Relaxed structures from a DFT study of interstitial C at the C core of the basal 90° Shockley partial in SiC (P63mc)

They can include metastable forms and reference structures, such as a clean host or a free molecule. Learned potentials proposed many of the starting structures, and made any amorphous part.

The defect in the dipole's cell (C449Si448), relaxed in r2SCAN:
897
Lattice="19.5527 -20.1928 -1.5565 17.7566 20.1928 1.5522 0 0 12.3107" pbc="T T T"
C 8.88 -5.489 -0.051
Si 8.84 -2.422 -0.089
C 17.576 -17.964 -0.015
Si 19.368 -17.342 -0.01
C 19.454 -15.448 -0.011
Si 15.939 -14.792 -0.011
Si 21.243 -14.825 -0.012
C 15.97 -12.901 -0.011
C 21.283 -12.922 -0.014
Si 14.206 -12.27 -0.011
Si 19.512 -12.288 -0.012
Si 24.855 -12.315 -0.021
C 14.203 -10.396 -0.012
C 19.521 -10.395 -0.012
C 24.866 -10.402 -0.015
Si 12.428 -9.783 -0.013
Si 17.743 -9.764 -0.011
Si 23.085 -9.758 -0.013
Si 28.433 -9.765 -0.017
C 12.409 -7.906 -0.017
C 17.721 -7.871 -0.011
C 23.077 -7.847 -0.01
C 28.441 -7.835 -0.009
Si 8.88 -7.343 -0.03
Si 14.17 -7.276 -0.012
Si 19.491 -7.241 -0.01
Si 24.859 -7.201 -0.009
Si 30.233 -7.208 -0.017
C 14.128 -5.396 -0.009
C 19.439 -5.351 -0.009
C 24.83 -5.288 -0.004
C 30.258 -5.29 -0.021
Si 5.403 -4.814 -0.013
Si 10.63 -4.849 -0.016
Si 15.876 -4.745 -0.008
Si 21.204 -4.707 -0.01
Si 32.078 -4.69 -0.011
Si 26.619 -4.62 0.03
C 10.601 -2.991 -0.015
C 5.483 -2.927 -0.007
C 15.777 -2.853 -0.003
C 21.091 -2.811 -0.013
C 32.159 -2.784 -0.016
Si 3.781 -2.241 0.015
Si 13.994 -2.245 0.005
Si 19.273 -2.197 -0.008
Si 24.645 -2.117 0.011
Si 30.372 -2.108 -0.029
C 13.812 -0.359 0.027
C 19.068 -0.312 -0.006
C 36.004 -0.304 -0.005
C 26.565 -2.685 0.09
C 4.053 -0.351 0.067
Si 5.948 0.225 0.11
Si 12.029 0.25 0.083
Si 27.172 0.539 0.37
C 8.029 -3.074 1.442
Si 9.393 0.207 1.407
Si 25.083 0.536 1.402
C 20.228 -17.98 1.531
C 22.119 -15.467 1.527
C 16.806 -15.43 1.527
Si 23.921 -14.855 1.519
Si 18.584 -14.807 1.526
C 13.326 -12.878 1.528
C 18.623 -12.911 1.526
C 23.954 -12.942 1.52
Si 16.856 -12.279 1.526
Si 22.179 -12.297 1.524
C 11.549 -10.405 1.527
C 16.859 -10.395 1.526
C 22.191 -10.396 1.526
C 27.54 -10.412 1.522
Si 9.772 -9.803 1.526
Si 15.084 -9.772 1.527
Si 20.409 -9.762 1.527
Si 25.761 -9.758 1.524
C 9.762 -7.937 1.516
C 15.062 -7.888 1.525
C 20.392 -7.862 1.529
C 25.762 -7.835 1.529
Si 11.524 -7.312 1.525
Si 16.825 -7.254 1.528
Si 22.168 -7.227 1.528
Si 27.548 -7.19 1.534
C 6.241 -5.47 1.526
C 11.5 -5.445 1.526
C 16.773 -5.368 1.53
C 22.121 -5.332 1.53
C 27.556 -5.27 1.546
Si 8.011 -4.904 1.489
Si 13.237 -4.778 1.529
Si 18.529 -4.725 1.53
Si 23.894 -4.677 1.532
Si 29.383 -4.657 1.532
C 2.879 -2.874 1.545
C 13.159 -2.887 1.537
C 18.418 -2.832 1.531
C 23.779 -2.783 1.534
C 29.453 -2.76 1.533
Si 11.383 -2.297 1.531
Si 16.617 -2.215 1.538
Si 21.944 -2.175 1.531
Si 33.112 -2.173 1.527
C 1.339 -0.318 1.549
C 21.701 -0.293 1.528
C 33.355 -0.28 1.5
Si 19.904 0.329 1.537
Si 35.156 0.337 1.523
Si 29.925 0.396 1.524
C 8.973 2.093 1.455
C 3.353 2.19 1.549
C 14.392 2.181 1.546
C 19.732 2.221 1.539
Si 5.185 2.785 1.542
Si 10.76 2.757 1.522
Si 16.163 2.824 1.542
Si 21.475 2.866 1.538
Si 31.857 2.896 1.544
C 5.251 4.689 1.534
C 10.692 4.658 1.53
C 16.074 4.714 1.54
C 21.401 4.75 1.544
C 31.921 4.783 1.543
Si 7.06 5.296 1.507
Si 12.474 5.315 1.537
Si 17.844 5.357 1.541
Si 28.428 5.461 1.548
C 7.08 7.221 1.525
C 12.446 7.225 1.539
C 17.801 7.251 1.542
C 23.12 7.283 1.548
C 28.427 7.326 1.543
Si 10.655 7.85 1.536
Si 16.015 7.87 1.542
Si 21.343 7.887 1.544
Si 26.652 7.919 1.549
C 10.658 9.769 1.54
C 16.007 9.764 1.543
C 21.328 9.764 1.543
C 26.644 9.781 1.541
Si 14.229 10.401 1.543
Si 19.557 10.396 1.544
Si 24.867 10.386 1.542
C 14.249 12.307 1.546
C 19.568 12.286 1.545
C 24.864 12.254 1.539
Si 16.037 12.929 1.547
Si 21.343 12.897 1.544
C 16.091 14.823 1.55
C 21.383 14.779 1.547
Si 6.351 -2.364 1.555
Si 27.661 -2.093 1.607
C 11.182 -0.41 1.606
C 16.41 -0.329 1.555
Si 3.15 0.298 1.564
Si 14.595 0.289 1.581
C 30.083 2.29 1.558
C 24.914 2.387 1.55
Si 26.665 2.993 1.601
C 26.667 4.849 1.573
Si 23.151 5.405 1.551
Si 17.886 15.448 1.551
C 17.997 17.344 1.557
Si 16.25 17.994 1.553
C 28.155 -0.239 1.737
C 6.742 -0.533 1.783
C 8.26 -0.55 2.597
C 8.875 -5.491 3.041
Si 8.79 -2.372 2.955
Si 24.687 -2.121 3.043
C 24.417 -0.237 2.999
C 30.817 -0.249 3.014
Si 22.563 0.36 3.046
Si 7.938 2.722 2.991
C 7.954 4.642 3.032
C 17.572 -17.963 3.065
Si 19.364 -17.341 3.067
C 19.451 -15.447 3.066
Si 15.95 -14.779 3.067
Si 21.241 -14.823 3.065
C 15.977 -12.894 3.067
C 21.282 -12.921 3.064
Si 14.208 -12.273 3.068
Si 19.511 -12.287 3.066
Si 24.855 -12.314 3.057
C 14.206 -10.399 3.067
C 19.52 -10.395 3.066
C 24.867 -10.401 3.063
Si 12.431 -9.788 3.064
Si 17.742 -9.765 3.066
Si 23.085 -9.758 3.065
Si 28.432 -9.763 3.064
C 12.415 -7.918 3.059
C 17.72 -7.872 3.067
C 23.077 -7.847 3.067
C 28.441 -7.833 3.073
Si 8.88 -7.346 3.057
Si 14.171 -7.278 3.063
Si 19.49 -7.242 3.067
Si 24.859 -7.202 3.067
Si 30.233 -7.208 3.075
C 14.131 -5.401 3.062
C 19.436 -5.352 3.069
C 24.833 -5.291 3.068
C 30.26 -5.291 3.084
Si 5.397 -4.824 3.075
Si 10.611 -4.83 3.055
Si 15.874 -4.744 3.068
Si 21.202 -4.709 3.068
Si 32.085 -4.698 3.074
Si 26.622 -4.622 3.075
C 5.474 -2.947 3.092
C 10.564 -2.937 3.061
C 15.773 -2.851 3.073
C 21.085 -2.816 3.068
C 32.179 -2.803 3.078
C 26.574 -2.689 3.078
Si 3.769 -2.25 3.088
Si 13.981 -2.244 3.082
Si 19.27 -2.199 3.071
Si 30.41 -2.112 3.07
C 3.96 -0.352 3.111
C 13.725 -0.361 3.138
C 19.059 -0.315 3.069
C 35.993 -0.302 3.073
Si 0.495 0.321 3.09
Si 17.262 0.313 3.082
Si 32.56 0.362 3.051
C 6.066 2.128 3.072
C 11.675 2.122 3.09
C 17.08 2.206 3.077
C 22.36 2.247 3.079
C 32.709 2.257 3.076
C 27.528 2.379 3.148
Si 2.485 2.829 3.09
Si 13.464 2.786 3.088
Si 18.834 2.845 3.075
Si 24.076 2.931 3.1
Si 34.483 2.872 3.076
Si 29.278 3.001 3.093
C 13.383 4.683 3.078
C 18.747 4.731 3.078
C 24.034 4.802 3.1
C 29.301 4.854 3.083
Si 9.76 5.277 3.064
Si 15.163 5.337 3.08
Si 20.505 5.375 3.081
Si 25.786 5.447 3.107
Si 31.071 5.44 3.082
C 9.759 7.205 3.074
C 15.124 7.239 3.08
C 20.465 7.263 3.082
C 25.771 7.313 3.092
Si 7.978 7.859 3.068
Si 13.335 7.86 3.08
Si 18.685 7.879 3.081
Si 23.995 7.905 3.086
Si 29.311 7.923 3.083
C 13.332 9.766 3.082
C 18.672 9.765 3.082
C 23.983 9.771 3.081
Si 11.552 10.417 3.08
Si 16.898 10.399 3.082
Si 22.209 10.388 3.082
C 11.567 12.341 3.084
C 16.916 12.297 3.085
C 22.21 12.265 3.083
Si 13.364 12.95 3.084
Si 18.696 12.917 3.085
Si 23.982 12.86 3.079
C 18.747 14.806 3.088
C 13.408 14.85 3.085
Si 20.532 15.425 3.088
Si 15.217 15.466 3.088
C 15.322 17.365 3.088
Si 18.903 17.978 3.096
Si 5.756 0.235 3.155
Si 11.853 0.224 3.192
Si 27.876 0.566 3.442
Si 8.304 0.206 4.351
C 8.043 -3.016 4.532
Si 29.969 0.542 4.472
C 8.789 2.077 4.518
C 20.225 -17.978 4.606
Si 22.032 -17.359 4.609
C 22.117 -15.464 4.603
C 16.804 -15.433 4.606
Si 18.584 -14.809 4.606
Si 23.918 -14.85 4.596
C 13.324 -12.886 4.607
C 18.623 -12.912 4.605
C 23.953 -12.939 4.597
Si 16.857 -12.279 4.607
Si 22.178 -12.296 4.602
C 11.551 -10.407 4.604
C 16.859 -10.395 4.606
C 22.191 -10.395 4.604
C 27.539 -10.412 4.6
Si 9.773 -9.808 4.603
Si 15.084 -9.771 4.605
Si 20.409 -9.761 4.605
Si 25.76 -9.756 4.603
C 9.765 -7.946 4.593
C 15.061 -7.886 4.604
C 20.393 -7.86 4.606
C 25.761 -7.832 4.607
Si 11.526 -7.32 4.593
Si 16.824 -7.254 4.605
Si 22.171 -7.224 4.606
Si 27.544 -7.181 4.613
C 6.249 -5.469 4.605
C 11.505 -5.455 4.585
C 16.772 -5.369 4.607
C 22.127 -5.326 4.607
C 27.534 -5.246 4.625
Si 8.012 -4.874 4.575
Si 13.246 -4.794 4.603
Si 18.528 -4.726 4.608
Si 23.906 -4.67 4.605
Si 29.338 -4.606 4.609
C 2.873 -2.869 4.625
C 13.18 -2.913 4.61
C 18.417 -2.833 4.609
C 23.814 -2.767 4.597
C 29.336 -2.631 4.605
Si 11.41 -2.364 4.626
Si 6.358 -2.305 4.626
Si 16.618 -2.215 4.612
Si 21.956 -2.173 4.6
Si 33.123 -2.174 4.609
C 1.343 -0.318 4.637
C 16.423 -0.329 4.619
C 21.704 -0.293 4.576
C 33.355 -0.282 4.606
Si 14.616 0.29 4.635
Si 19.907 0.329 4.596
Si 35.153 0.338 4.615
Si 25.124 0.387 4.599
C 3.361 2.188 4.633
C 14.411 2.183 4.618
C 19.729 2.221 4.612
C 24.962 2.285 4.631
C 30.141 2.392 4.621
Si 10.685 2.682 4.6
Si 5.196 2.782 4.628
Si 16.173 2.827 4.616
Si 21.47 2.866 4.614
Si 31.891 2.939 4.617
C 10.657 4.618 4.609
C 5.254 4.688 4.615
C 16.079 4.716 4.617
C 21.398 4.752 4.62
C 26.665 4.835 4.649
C 31.941 4.811 4.619
Si 7.062 5.295 4.59
Si 12.455 5.295 4.614
Si 17.847 5.358 4.618
Si 23.145 5.418 4.627
Si 28.428 5.45 4.631
C 7.08 7.221 4.605
C 12.437 7.215 4.616
C 17.802 7.252 4.62
C 23.117 7.291 4.625
C 28.427 7.319 4.624
Si 10.653 7.853 4.613
Si 16.016 7.871 4.619
Si 21.341 7.89 4.622
Si 26.653 7.917 4.627
C 10.657 9.771 4.618
C 16.007 9.765 4.62
C 21.326 9.766 4.621
C 26.644 9.777 4.619
Si 14.229 10.404 4.62
Si 19.556 10.396 4.622
Si 24.867 10.383 4.62
C 14.248 12.311 4.623
C 19.566 12.285 4.624
C 24.864 12.251 4.617
Si 16.037 12.93 4.623
Si 21.341 12.895 4.623
C 16.09 14.824 4.626
C 21.378 14.774 4.626
Si 17.885 15.45 4.627
C 17.994 17.348 4.632
Si 16.245 17.994 4.629
Si 27.382 -2.065 4.673
C 6.556 -0.407 4.711
Si 3.159 0.296 4.662
Si 26.671 2.975 4.675
C 11.027 -0.533 4.825
C 26.897 -0.233 4.799
C 9.486 -0.555 5.526
Si 8.966 -2.386 5.997
C 17.576 -17.964 6.141
Si 19.367 -17.342 6.146
C 19.454 -15.449 6.145
Si 15.939 -14.793 6.144
Si 21.243 -14.825 6.144
C 15.97 -12.902 6.144
C 21.284 -12.922 6.142
Si 14.206 -12.272 6.144
Si 19.512 -12.288 6.143
Si 24.853 -12.313 6.136
C 14.205 -10.398 6.144
C 19.521 -10.395 6.144
C 24.866 -10.401 6.141
Si 12.429 -9.786 6.143
Si 17.743 -9.764 6.144
Si 23.084 -9.758 6.143
Si 28.433 -9.764 6.14
C 12.411 -7.912 6.139
C 17.721 -7.871 6.144
C 23.076 -7.846 6.145
C 28.441 -7.834 6.146
Si 8.88 -7.352 6.129
Si 14.17 -7.279 6.144
Si 19.491 -7.241 6.145
Si 24.858 -7.2 6.146
Si 30.233 -7.208 6.138
C 8.886 -5.503 6.107
C 14.13 -5.401 6.146
C 19.439 -5.351 6.145
C 30.258 -5.29 6.134
Si 10.64 -4.885 6.14
Si 5.397 -4.819 6.139
Si 15.876 -4.746 6.147
Si 21.205 -4.707 6.145
Si 32.078 -4.69 6.144
C 10.65 -3.055 6.148
C 5.467 -2.939 6.141
C 21.093 -2.812 6.141
C 32.159 -2.784 6.139
Si 19.275 -2.198 6.145
Si 30.373 -2.108 6.126
C 19.076 -0.312 6.145
C 24.239 -0.262 6.102
C 36 -0.304 6.148
C 30.639 -0.216 6.079
Si 22.497 0.351 6.127
Si 32.493 0.372 6.124
C 11.701 2.122 6.134
C 22.351 2.246 6.15
Si 7.949 2.725 6.097
Si 13.477 2.797 6.145
C 7.957 4.646 6.128
Si 9.76 5.282 6.143
Si 7.978 7.861 6.147
C 24.83 -5.288 6.151
Si 26.619 -4.62 6.186
C 15.779 -2.855 6.152
C 26.565 -2.685 6.246
Si 13.994 -2.25 6.152
Si 3.77 -2.242 6.167
Si 24.646 -2.117 6.166
C 13.799 -0.362 6.172
C 4.015 -0.348 6.221
Si 11.998 0.229 6.208
Si 0.485 0.322 6.164
Si 17.27 0.314 6.154
C 6.088 2.141 6.183
C 17.082 2.206 6.155
C 32.697 2.258 6.155
C 27.517 2.355 6.227
Si 18.836 2.843 6.154
Si 24.07 2.935 6.153
Si 29.27 2.949 6.176
Si 34.48 2.869 6.158
C 13.388 4.69 6.152
C 18.748 4.731 6.157
C 24.031 4.804 6.158
C 29.295 4.822 6.169
Si 15.166 5.341 6.153
Si 20.506 5.374 6.159
Si 25.785 5.444 6.181
Si 31.064 5.428 6.16
C 9.76 7.209 6.151
C 15.127 7.241 6.156
C 20.466 7.262 6.161
C 25.771 7.311 6.168
Si 13.336 7.86 6.154
Si 18.686 7.879 6.159
Si 23.995 7.903 6.164
Si 29.312 7.923 6.16
C 13.334 9.765 6.157
C 18.671 9.765 6.16
C 23.983 9.769 6.16
Si 11.555 10.413 6.158
Si 16.897 10.399 6.16
Si 22.21 10.388 6.16
C 11.572 12.33 6.162
C 16.914 12.297 6.162
C 22.213 12.267 6.16
Si 13.366 12.947 6.164
Si 18.695 12.917 6.163
Si 23.987 12.861 6.157
C 13.413 14.847 6.167
C 18.745 14.807 6.166
Si 20.529 15.427 6.167
Si 15.22 15.465 6.166
C 15.328 17.363 6.169
Si 18.899 17.979 6.175
Si 5.877 0.241 6.274
Si 27.172 0.538 6.525
Si 9.404 0.214 7.341
C 8.066 -3.016 7.546
Si 8.025 -4.864 7.626
Si 25.083 0.535 7.558
C 8.983 2.105 7.565
C 20.227 -17.981 7.689
C 22.119 -15.468 7.685
C 16.806 -15.431 7.682
Si 23.92 -14.855 7.679
Si 18.584 -14.807 7.682
C 13.326 -12.879 7.684
C 18.623 -12.911 7.682
C 23.954 -12.943 7.678
Si 16.857 -12.279 7.682
Si 22.179 -12.297 7.681
C 11.549 -10.405 7.684
C 16.86 -10.395 7.682
C 22.191 -10.396 7.682
C 27.54 -10.413 7.678
Si 9.772 -9.804 7.683
Si 15.084 -9.772 7.683
Si 20.409 -9.762 7.683
Si 25.761 -9.758 7.68
C 9.764 -7.94 7.673
C 15.062 -7.888 7.682
C 20.392 -7.862 7.684
C 25.762 -7.835 7.684
Si 11.528 -7.32 7.684
Si 16.825 -7.255 7.683
Si 22.168 -7.227 7.684
Si 27.548 -7.19 7.69
C 6.252 -5.456 7.676
C 11.507 -5.459 7.687
C 16.775 -5.369 7.685
C 22.121 -5.332 7.685
C 27.556 -5.27 7.702
Si 13.241 -4.782 7.684
Si 18.531 -4.726 7.685
Si 23.894 -4.677 7.688
Si 29.383 -4.657 7.688
C 2.871 -2.875 7.697
C 13.171 -2.891 7.693
C 18.422 -2.833 7.685
C 23.78 -2.783 7.69
C 29.453 -2.76 7.688
Si 6.352 -2.366 7.674
Si 11.398 -2.308 7.676
Si 16.623 -2.215 7.689
Si 21.944 -2.176 7.686
Si 33.112 -2.173 7.683
C 11.165 -0.419 7.733
C 1.321 -0.318 7.704
C 16.43 -0.329 7.695
C 21.702 -0.293 7.683
C 33.355 -0.28 7.656
Si 3.122 0.301 7.717
Si 14.628 0.292 7.706
Si 19.906 0.329 7.691
Si 35.155 0.337 7.679
Si 29.925 0.395 7.68
C 3.345 2.193 7.705
C 14.403 2.184 7.692
C 19.733 2.221 7.694
C 30.083 2.29 7.714
C 24.914 2.387 7.706
Si 5.176 2.797 7.697
Si 10.767 2.764 7.66
Si 16.17 2.828 7.693
Si 21.476 2.866 7.693
Si 31.858 2.896 7.699
C 5.247 4.697 7.691
C 10.695 4.663 7.682
C 16.077 4.717 7.694
C 21.401 4.75 7.699
C 26.667 4.849 7.729
C 31.921 4.782 7.699
Si 7.056 5.303 7.667
Si 12.476 5.319 7.69
Si 17.846 5.358 7.695
Si 23.151 5.405 7.706
Si 28.428 5.461 7.704
C 7.078 7.226 7.684
C 12.447 7.228 7.694
C 17.802 7.252 7.697
C 23.121 7.283 7.704
C 28.427 7.326 7.699
Si 10.656 7.852 7.692
Si 16.016 7.872 7.696
Si 21.344 7.888 7.7
Si 26.652 7.917 7.705
C 10.658 9.77 7.696
C 16.007 9.765 7.698
C 21.328 9.765 7.699
C 26.644 9.778 7.697
Si 14.229 10.402 7.698
Si 19.557 10.395 7.699
Si 24.867 10.383 7.698
C 24.864 12.25 7.695
C 14.248 12.308 7.702
C 19.567 12.285 7.701
Si 16.036 12.929 7.702
Si 21.342 12.896 7.7
C 16.089 14.823 7.705
C 21.379 14.775 7.701
Si 17.884 15.448 7.706
C 17.992 17.344 7.711
Si 16.247 17.994 7.707
Si 27.662 -2.093 7.762
Si 26.665 2.993 7.757
C 6.674 -0.523 7.853
C 28.156 -0.239 7.893
C 8.156 -0.496 8.507
Si 8.804 -2.291 9.095
Si 7.948 2.706 9.126
C 17.572 -17.963 9.221
Si 19.364 -17.341 9.225
C 19.451 -15.448 9.222
Si 15.949 -14.779 9.222
Si 21.241 -14.824 9.221
C 15.976 -12.894 9.222
C 21.282 -12.921 9.22
Si 14.208 -12.273 9.224
Si 19.511 -12.288 9.221
Si 24.857 -12.318 9.214
C 14.206 -10.399 9.223
C 19.52 -10.395 9.222
C 24.868 -10.404 9.219
Si 12.431 -9.787 9.223
Si 17.742 -9.765 9.222
Si 23.086 -9.759 9.221
Si 28.433 -9.764 9.22
C 12.416 -7.916 9.22
C 17.72 -7.872 9.223
C 23.077 -7.848 9.222
C 28.441 -7.834 9.229
Si 8.88 -7.334 9.206
Si 14.172 -7.278 9.22
Si 19.49 -7.242 9.223
Si 24.859 -7.202 9.223
Si 30.233 -7.208 9.231
C 8.874 -5.474 9.184
C 14.133 -5.399 9.22
C 19.437 -5.352 9.224
C 24.833 -5.291 9.224
C 30.26 -5.291 9.239
Si 5.399 -4.82 9.222
Si 10.61 -4.82 9.202
Si 15.878 -4.744 9.224
Si 21.202 -4.709 9.224
Si 32.085 -4.698 9.23
Si 26.622 -4.623 9.23
C 5.475 -2.946 9.224
C 10.568 -2.927 9.201
C 15.782 -2.852 9.228
C 21.086 -2.817 9.224
C 32.179 -2.803 9.234
C 26.573 -2.689 9.233
Si 3.766 -2.252 9.233
Si 13.999 -2.241 9.226
Si 19.271 -2.199 9.226
Si 24.686 -2.121 9.198
Si 30.41 -2.112 9.225
C 13.791 -0.355 9.246
C 19.06 -0.315 9.224
C 35.991 -0.302 9.231
C 24.416 -0.237 9.155
C 30.817 -0.249 9.17
Si 11.979 0.242 9.236
Si 0.493 0.32 9.25
Si 17.265 0.313 9.233
Si 22.562 0.36 9.202
Si 32.56 0.362 9.208
C 6.064 2.124 9.213
C 11.698 2.128 9.217
C 17.08 2.206 9.232
C 22.36 2.247 9.235
C 32.709 2.257 9.232
Si 2.484 2.828 9.248
Si 13.478 2.797 9.233
Si 18.834 2.845 9.231
Si 34.484 2.872 9.232
Si 29.278 3.001 9.248
C 7.958 4.632 9.183
C 13.39 4.689 9.23
C 18.747 4.732 9.234
C 29.301 4.854 9.238
Si 9.762 5.273 9.217
Si 15.167 5.341 9.234
Si 20.506 5.375 9.237
Si 31.071 5.439 9.237
C 9.76 7.203 9.229
C 15.126 7.242 9.236
C 20.466 7.263 9.238
C 25.771 7.313 9.248
Si 7.979 7.857 9.226
Si 13.336 7.86 9.235
Si 18.686 7.879 9.237
Si 23.995 7.905 9.242
Si 29.311 7.923 9.239
C 13.332 9.766 9.238
C 18.672 9.765 9.238
C 23.983 9.771 9.238
Si 11.553 10.417 9.236
Si 16.898 10.399 9.238
Si 22.211 10.391 9.238
C 11.567 12.341 9.24
C 16.915 12.296 9.24
C 22.214 12.27 9.238
Si 13.364 12.95 9.239
Si 18.695 12.917 9.24
Si 23.988 12.87 9.233
C 18.745 14.805 9.243
C 13.408 14.85 9.241
Si 20.529 15.424 9.242
Si 15.217 15.466 9.243
C 15.321 17.365 9.245
C 3.934 -0.354 9.255
Si 5.717 0.234 9.266
C 27.528 2.379 9.303
Si 24.075 2.93 9.256
C 24.034 4.802 9.256
Si 25.785 5.447 9.263
Si 18.896 17.978 9.25
Si 27.876 0.566 9.598
Si 8.277 0.161 10.311
Si 29.969 0.542 10.628
C 9.764 -7.936 10.745
Si 11.524 -7.308 10.75
C 11.5 -5.435 10.744
Si 8.012 -4.856 10.715
C 8.036 -2.993 10.666
C 21.702 -0.293 10.733
C 8.803 2.04 10.652
Si 10.697 2.668 10.738
Si 7.068 5.28 10.746
C 20.228 -17.979 10.762
Si 22.037 -17.362 10.765
C 22.119 -15.467 10.758
C 16.803 -15.432 10.761
Si 23.921 -14.856 10.751
Si 18.583 -14.809 10.762
C 13.323 -12.885 10.763
C 18.622 -12.912 10.761
C 23.954 -12.943 10.752
Si 16.856 -12.279 10.762
Si 22.179 -12.298 10.757
C 11.549 -10.404 10.761
C 16.859 -10.394 10.762
C 22.192 -10.396 10.759
C 27.54 -10.415 10.754
Si 9.773 -9.802 10.757
Si 15.084 -9.77 10.761
Si 20.41 -9.762 10.76
Si 25.761 -9.758 10.758
C 15.062 -7.885 10.761
C 20.394 -7.86 10.761
C 25.761 -7.833 10.762
Si 16.825 -7.254 10.761
Si 22.171 -7.225 10.761
Si 27.544 -7.181 10.768
C 6.251 -5.459 10.757
C 16.773 -5.369 10.763
C 22.127 -5.327 10.762
C 27.534 -5.246 10.78
Si 13.247 -4.789 10.758
Si 18.529 -4.726 10.764
Si 23.905 -4.67 10.761
Si 29.338 -4.606 10.764
C 2.882 -2.868 10.78
C 13.185 -2.901 10.764
C 18.418 -2.833 10.766
C 23.813 -2.767 10.753
C 29.335 -2.631 10.76
Si 11.414 -2.37 10.756
Si 6.347 -2.304 10.757
Si 16.62 -2.215 10.769
Si 21.955 -2.173 10.756
Si 33.123 -2.174 10.765
Si 27.382 -2.065 10.828
C 6.541 -0.416 10.79
C 11.264 -0.423 10.836
C 1.349 -0.319 10.797
C 16.426 -0.329 10.775
C 33.356 -0.282 10.763
Si 3.17 0.293 10.822
Si 14.624 0.293 10.785
Si 19.903 0.328 10.754
Si 35.153 0.338 10.773
Si 25.123 0.387 10.754
C 3.366 2.184 10.789
C 14.409 2.185 10.772
C 19.727 2.221 10.769
C 24.962 2.285 10.787
C 30.141 2.392 10.777
Si 5.206 2.77 10.781
Si 16.173 2.828 10.772
Si 21.468 2.866 10.771
Si 31.891 2.939 10.773
Si 26.671 2.975 10.831
C 10.661 4.607 10.758
C 5.258 4.678 10.771
C 16.079 4.716 10.772
C 21.398 4.751 10.775
C 26.665 4.836 10.805
C 31.941 4.812 10.774
Si 12.458 5.293 10.767
Si 17.847 5.358 10.773
Si 23.144 5.418 10.782
Si 28.428 5.451 10.787
C 7.082 7.212 10.761
C 12.438 7.213 10.771
C 17.802 7.252 10.775
C 23.116 7.292 10.781
C 28.427 7.319 10.78
Si 10.654 7.85 10.768
Si 16.017 7.872 10.774
Si 21.341 7.891 10.777
Si 26.652 7.918 10.784
C 10.658 9.769 10.773
C 16.007 9.766 10.776
C 21.327 9.767 10.777
C 26.644 9.778 10.775
Si 14.229 10.404 10.776
Si 19.556 10.396 10.777
Si 24.868 10.387 10.775
C 14.248 12.311 10.778
C 19.567 12.285 10.779
C 24.865 12.257 10.771
Si 16.037 12.93 10.779
Si 21.342 12.897 10.777
C 16.09 14.824 10.782
C 21.38 14.776 10.779
Si 17.885 15.45 10.783
C 17.994 17.348 10.79
Si 16.245 17.994 10.786
C 9.847 -0.552 10.953
C 26.897 -0.233 10.954
C 9.058 -0.58 12.122
C 30.639 -0.215 12.234
C 24.238 -0.262 12.258
Si 0.492 0.322 12.323
Si 17.258 0.313 12.318
Si 22.496 0.351 12.282
Si 32.493 0.372 12.28
C 6.106 2.122 12.337
C 11.697 2.127 12.297
C 17.077 2.205 12.314
C 22.351 2.246 12.305
C 32.697 2.258 12.31
Si 7.965 2.683 12.251
Si 13.476 2.799 12.304
Si 18.833 2.842 12.311
Si 24.07 2.935 12.309
Si 29.269 2.949 12.331
Si 34.479 2.869 12.313
C 7.966 4.621 12.282
C 13.388 4.689 12.308
C 18.746 4.73 12.313
C 24.031 4.804 12.314
C 29.294 4.823 12.324
Si 9.763 5.271 12.296
Si 15.166 5.34 12.309
Si 20.506 5.373 12.315
Si 25.785 5.445 12.336
Si 31.064 5.428 12.315
C 9.761 7.202 12.305
C 15.126 7.241 12.312
C 20.465 7.262 12.316
C 25.771 7.312 12.324
Si 7.98 7.856 12.301
Si 13.336 7.858 12.309
Si 18.685 7.879 12.315
Si 23.995 7.905 12.319
Si 29.311 7.925 12.316
C 13.334 9.763 12.312
C 18.672 9.765 12.316
C 23.983 9.772 12.315
Si 11.555 10.412 12.313
Si 16.898 10.399 12.316
Si 22.21 10.391 12.315
C 11.573 12.33 12.318
C 16.915 12.297 12.318
C 22.214 12.27 12.316
Si 13.367 12.947 12.319
Si 18.696 12.918 12.318
Si 23.988 12.868 12.312
C 13.414 14.847 12.323
C 18.747 14.807 12.321
Si 20.532 15.428 12.321
Si 15.22 15.465 12.322
C 15.329 17.363 12.326
Si 18.904 17.978 12.332
C 27.517 2.355 12.382
